Relaxed structures from a DFT study of CH3C(O)NCH adsorbed on Co(0001)

They can include metastable forms and reference structures, such as a clean host or a free molecule. Learned potentials proposed many of the starting structures, and made any amorphous part.

A slab (C3Co64H4NO, net moment 103.1 μB), relaxed in rev-vdW-DF2 with the first 32 atoms held:
73
Lattice="9.913 0 0 -4.9565 8.5849 0 0 0 25" pbc="T T F"
Co 0 1.431 6
Co 2.478 1.431 6
Co 4.957 1.431 6
Co 7.435 1.431 6
Co -1.239 3.577 6
Co 1.239 3.577 6
Co 3.717 3.577 6
Co 6.196 3.577 6
Co -2.478 5.723 6
Co 0 5.723 6
Co 2.478 5.723 6
Co 4.957 5.723 6
Co -3.717 7.87 6
Co -1.239 7.87 6
Co 1.239 7.87 6
Co 3.717 7.87 6
Co 1.239 0.715 8.001
Co 3.717 0.715 8.001
Co 6.196 0.715 8.001
Co 8.674 0.715 8.001
Co 0 2.862 8.001
Co 2.478 2.862 8.001
Co 4.957 2.862 8.001
Co 7.435 2.862 8.001
Co -1.239 5.008 8.001
Co 1.239 5.008 8.001
Co 3.717 5.008 8.001
Co 6.196 5.008 8.001
Co -2.478 7.154 8.001
Co 0 7.154 8.001
Co 2.478 7.154 8.001
Co 4.957 7.154 8.001
Co 0.006 1.421 10.026
Co 2.491 1.433 10.04
Co 4.968 1.426 10.033
Co 7.442 1.423 10.036
Co -1.233 3.575 10.031
Co 1.246 3.572 10.033
Co 3.728 3.579 10.041
Co 6.2 3.574 10.03
Co -2.472 5.721 10.032
Co 0.004 5.728 10.019
Co -3.717 7.862 10.044
Co -1.23 7.873 10.036
Co 1.25 7.86 10.035
Co 2.474 5.715 10.055
Co 4.96 5.738 10.062
Co 3.731 7.851 10.065
Co 1.259 0.741 11.96
Co 3.735 0.72 11.978
Co 6.206 0.704 11.973
Co 8.67 0.732 11.966
Co -0.014 2.843 11.966
Co 2.481 2.857 11.99
Co 4.975 2.851 11.972
Co 7.434 2.858 11.973
Co -1.235 4.999 11.972
Co 1.161 4.951 12.027
Co 3.726 4.961 12.038
Co 6.213 4.988 11.963
Co -2.441 7.147 11.966
Co 0.005 7.145 11.97
Co 2.481 7.164 12.021
Co 5.029 7.199 12.082
C 2.302 4.888 13.518
N 3.056 6.046 13.569
O 4.911 7.183 14.167
H 2.304 4.235 14.405
C 3.952 6.466 14.533
C 3.745 6.07 15.958
H 3.917 4.985 16.064
H 2.711 6.271 16.271
H 4.451 6.607 16.599

A slab (C3Co64H4NO, net moment 102.9 μB), relaxed in rev-vdW-DF2 with the first 32 atoms held:
73
Lattice="9.913 0 0 -4.9565 8.5849 0 0 0 25" pbc="T T F"
Co 0 1.431 6
Co 2.478 1.431 6
Co 4.957 1.431 6
Co 7.435 1.431 6
Co -1.239 3.577 6
Co 1.239 3.577 6
Co 3.717 3.577 6
Co 6.196 3.577 6
Co -2.478 5.723 6
Co 0 5.723 6
Co 2.478 5.723 6
Co 4.957 5.723 6
Co -3.717 7.87 6
Co -1.239 7.87 6
Co 1.239 7.87 6
Co 3.717 7.87 6
Co 1.239 0.715 8.001
Co 3.717 0.715 8.001
Co 6.196 0.715 8.001
Co 8.674 0.715 8.001
Co 0 2.862 8.001
Co 2.478 2.862 8.001
Co 4.957 2.862 8.001
Co 7.435 2.862 8.001
Co -1.239 5.008 8.001
Co 1.239 5.008 8.001
Co 3.717 5.008 8.001
Co 6.196 5.008 8.001
Co -2.478 7.154 8.001
Co 0 7.154 8.001
Co 2.478 7.154 8.001
Co 4.957 7.154 8.001
Co 0.001 1.422 10.017
Co 2.483 1.426 10.03
Co 4.965 1.43 10.034
Co 7.443 1.437 10.033
Co 1.247 3.576 10.033
Co 3.727 3.578 10.026
Co -0.001 5.721 10.04
Co 2.476 5.725 10.041
Co 4.968 5.718 10.046
Co -3.713 7.864 10.032
Co -1.234 7.864 10.029
Co 1.242 7.871 10.032
Co 3.715 7.865 10.035
Co -1.224 3.567 10.053
Co 6.209 3.588 10.062
Co -2.488 5.708 10.059
Co 1.25 0.717 11.971
Co 3.726 0.708 11.973
Co 6.204 0.725 11.971
Co 8.685 0.72 11.968
Co 0.09 2.817 12.027
Co 2.505 2.849 11.966
Co 4.946 2.845 11.964
Co 7.427 2.855 12.019
Co -1.199 5.03 12.033
Co 1.246 5.005 11.989
Co 3.688 5.008 11.963
Co -2.467 7.169 11.961
Co 0.004 7.168 11.971
Co 2.468 7.163 11.979
Co 4.945 7.182 11.967
Co 6.124 5.041 12.081
C -0.423 3.839 13.518
N -1.804 3.908 13.569
O 6.198 4.95 14.159
H 0.141 4.172 14.404
C 7.3 4.485 14.528
C -2.162 4.53 15.95
H -1.324 5.241 16.044
H -1.797 3.545 16.275
H 6.927 4.865 16.589

A slab (C3Co64H4NO, net moment 103 μB), relaxed in rev-vdW-DF2 with the first 32 atoms held:
73
Lattice="9.913 0 0 -4.9565 8.5849 0 0 0 25" pbc="T T F"
Co 0 1.431 6
Co 2.478 1.431 6
Co 4.957 1.431 6
Co 7.435 1.431 6
Co -1.239 3.577 6
Co 1.239 3.577 6
Co 3.717 3.577 6
Co 6.196 3.577 6
Co -2.478 5.723 6
Co 0 5.723 6
Co 2.478 5.723 6
Co 4.957 5.723 6
Co -3.717 7.87 6
Co -1.239 7.87 6
Co 1.239 7.87 6
Co 3.717 7.87 6
Co 1.239 0.715 8.001
Co 3.717 0.715 8.001
Co 6.196 0.715 8.001
Co 8.674 0.715 8.001
Co 0 2.862 8.001
Co 2.478 2.862 8.001
Co 4.957 2.862 8.001
Co 7.435 2.862 8.001
Co -1.239 5.008 8.001
Co 1.239 5.008 8.001
Co 3.717 5.008 8.001
Co 6.196 5.008 8.001
Co -2.478 7.154 8.001
Co 0 7.154 8.001
Co 2.478 7.154 8.001
Co 4.957 7.154 8.001
Co 0.014 1.413 10.022
Co 4.956 1.422 10.047
Co 7.442 1.423 10.026
Co 3.72 3.566 10.035
Co 6.202 3.571 10.03
Co 2.487 5.712 10.027
Co 4.969 5.713 10.029
Co -3.706 7.846 10.007
Co -1.243 7.868 10.033
Co 1.25 7.863 10.026
Co 3.729 7.857 10.025
Co 2.473 1.433 10.055
Co -1.227 3.576 10.056
Co 1.252 3.585 10.062
Co -2.453 5.7 10.057
Co 0.002 5.716 10.062
Co 1.223 0.625 12.02
Co 3.703 0.732 12.006
Co 6.194 0.722 11.975
Co 8.655 0.691 11.958
Co -0.037 2.775 11.969
Co 7.422 2.842 11.965
Co 4.974 2.865 11.972
Co 3.735 5.019 11.961
Co 6.208 4.995 11.978
Co 1.247 5.098 12.021
Co -2.472 7.13 11.965
Co 4.965 7.147 11.964
Co -0.008 7.222 11.952
Co 2.488 7.165 11.961
Co 2.538 2.902 12.084
Co -1.212 5.007 12.095
C 1.923 1.554 13.511
N 1.323 2.799 13.523
O 0.142 4.737 13.734
C 0.283 3.462 14.07
H 2.434 1.236 14.432
H -0.489 1.804 15.194
C -0.486 2.902 15.223
H -1.518 3.276 15.197
H -0.021 3.236 16.166

A slab (C3Co64H4NO, net moment 103.5 μB), relaxed in rev-vdW-DF2 with the first 32 atoms held:
73
Lattice="9.913 0 0 -4.9565 8.5849 0 0 0 25" pbc="T T F"
Co 0 1.431 6
Co 2.478 1.431 6
Co 4.957 1.431 6
Co 7.435 1.431 6
Co -1.239 3.577 6
Co 1.239 3.577 6
Co 3.717 3.577 6
Co 6.196 3.577 6
Co -2.478 5.723 6
Co 0 5.723 6
Co 2.478 5.723 6
Co 4.957 5.723 6
Co -3.717 7.87 6
Co -1.239 7.87 6
Co 1.239 7.87 6
Co 3.717 7.87 6
Co 1.239 0.715 8.001
Co 3.717 0.715 8.001
Co 6.196 0.715 8.001
Co 8.674 0.715 8.001
Co 0 2.862 8.001
Co 2.478 2.862 8.001
Co 4.957 2.862 8.001
Co 7.435 2.862 8.001
Co -1.239 5.008 8.001
Co 1.239 5.008 8.001
Co 3.717 5.008 8.001
Co 6.196 5.008 8.001
Co -2.478 7.154 8.001
Co 0 7.154 8.001
Co 2.478 7.154 8.001
Co 4.957 7.154 8.001
Co 0.001 1.423 10.031
Co 2.479 1.425 10.029
Co 4.964 1.432 10.028
Co 7.435 1.42 10.034
Co -1.238 3.571 10.038
Co 1.242 3.567 10.028
Co 3.726 3.574 10.03
Co 6.207 3.579 10.04
Co 2.49 5.718 10.028
Co 4.969 5.723 10.04
Co -3.716 7.862 10.04
Co 1.227 7.854 10.045
Co 3.716 7.865 10.035
Co -2.461 5.727 10.058
Co 0.004 5.72 10.06
Co -1.231 7.862 10.057
Co 1.238 0.73 11.973
Co 6.18 0.7 11.968
Co 8.67 0.709 11.975
Co 3.723 0.756 11.957
Co 0.018 2.844 11.971
Co 7.436 2.824 11.972
Co 2.492 2.863 11.97
Co 4.973 2.872 11.966
Co 1.284 4.982 11.958
Co 3.739 5.006 11.967
Co 6.213 5.014 12.012
Co 2.465 7.14 11.967
Co 4.928 7.168 11.973
Co -1.172 4.908 12.062
Co -0.036 7.126 12.06
Co -2.522 7.255 12.06
C -2.483 5.724 13.358
N -1.283 6.386 13.569
H -3.003 5.432 14.288
H 0.494 8.191 14.672
H 1.227 6.585 14.759
C -0.905 6.593 14.976
C 0.436 7.22 15.192
O -1.66 6.261 15.862
H 0.606 7.355 16.265

A slab (C3Co64H4NO, net moment 103.2 μB), relaxed in rev-vdW-DF2 with the first 32 atoms held:
73
Lattice="9.913 0 0 -4.9565 8.5849 0 0 0 25" pbc="T T F"
Co 0 1.431 6
Co 2.478 1.431 6
Co 4.957 1.431 6
Co 7.435 1.431 6
Co -1.239 3.577 6
Co 1.239 3.577 6
Co 3.717 3.577 6
Co 6.196 3.577 6
Co -2.478 5.723 6
Co 0 5.723 6
Co 2.478 5.723 6
Co 4.957 5.723 6
Co -3.717 7.87 6
Co -1.239 7.87 6
Co 1.239 7.87 6
Co 3.717 7.87 6
Co 1.239 0.715 8.001
Co 3.717 0.715 8.001
Co 6.196 0.715 8.001
Co 8.674 0.715 8.001
Co 0 2.862 8.001
Co 2.478 2.862 8.001
Co 4.957 2.862 8.001
Co 7.435 2.862 8.001
Co -1.239 5.008 8.001
Co 1.239 5.008 8.001
Co 3.717 5.008 8.001
Co 6.196 5.008 8.001
Co -2.478 7.154 8.001
Co 0 7.154 8.001
Co 2.478 7.154 8.001
Co 4.957 7.154 8.001
Co 0.007 1.434 10.027
Co 2.491 1.436 10.041
Co 7.43 1.42 10.047
Co -1.239 3.577 10.031
Co 1.234 3.581 10.01
Co 3.715 3.563 10.044
Co 6.196 3.574 10.033
Co -2.474 5.725 10.033
Co -0.001 5.726 10.034
Co 2.48 5.714 10.034
Co 4.955 5.716 10.047
Co -3.712 7.867 10.036
Co -1.234 7.879 10.043
Co 1.249 7.876 10.05
Co 3.727 7.865 10.032
Co 4.98 1.413 10.078
Co 1.239 0.713 11.967
Co 3.704 0.719 12.031
Co 8.708 0.708 11.961
Co 0.003 2.863 11.967
Co 2.404 2.885 12.021
Co 4.986 2.899 12.023
Co 7.454 2.868 11.957
Co -1.242 5.009 11.979
Co 1.223 5.015 11.965
Co 3.724 4.999 12
Co 6.213 5.021 11.974
Co 0.001 7.138 11.967
Co 2.509 7.122 11.96
Co 4.969 7.143 11.98
Co -2.472 7.164 11.978
Co 6.267 0.663 12.094
C 3.568 3.045 13.502
N 4.304 1.873 13.57
O 6.141 0.714 14.166
H 3.59 3.714 14.378
C 5.192 1.443 14.535
C 4.99 1.838 15.96
H 5.162 2.922 16.067
H 3.955 1.637 16.275
H 5.696 1.299 16.6
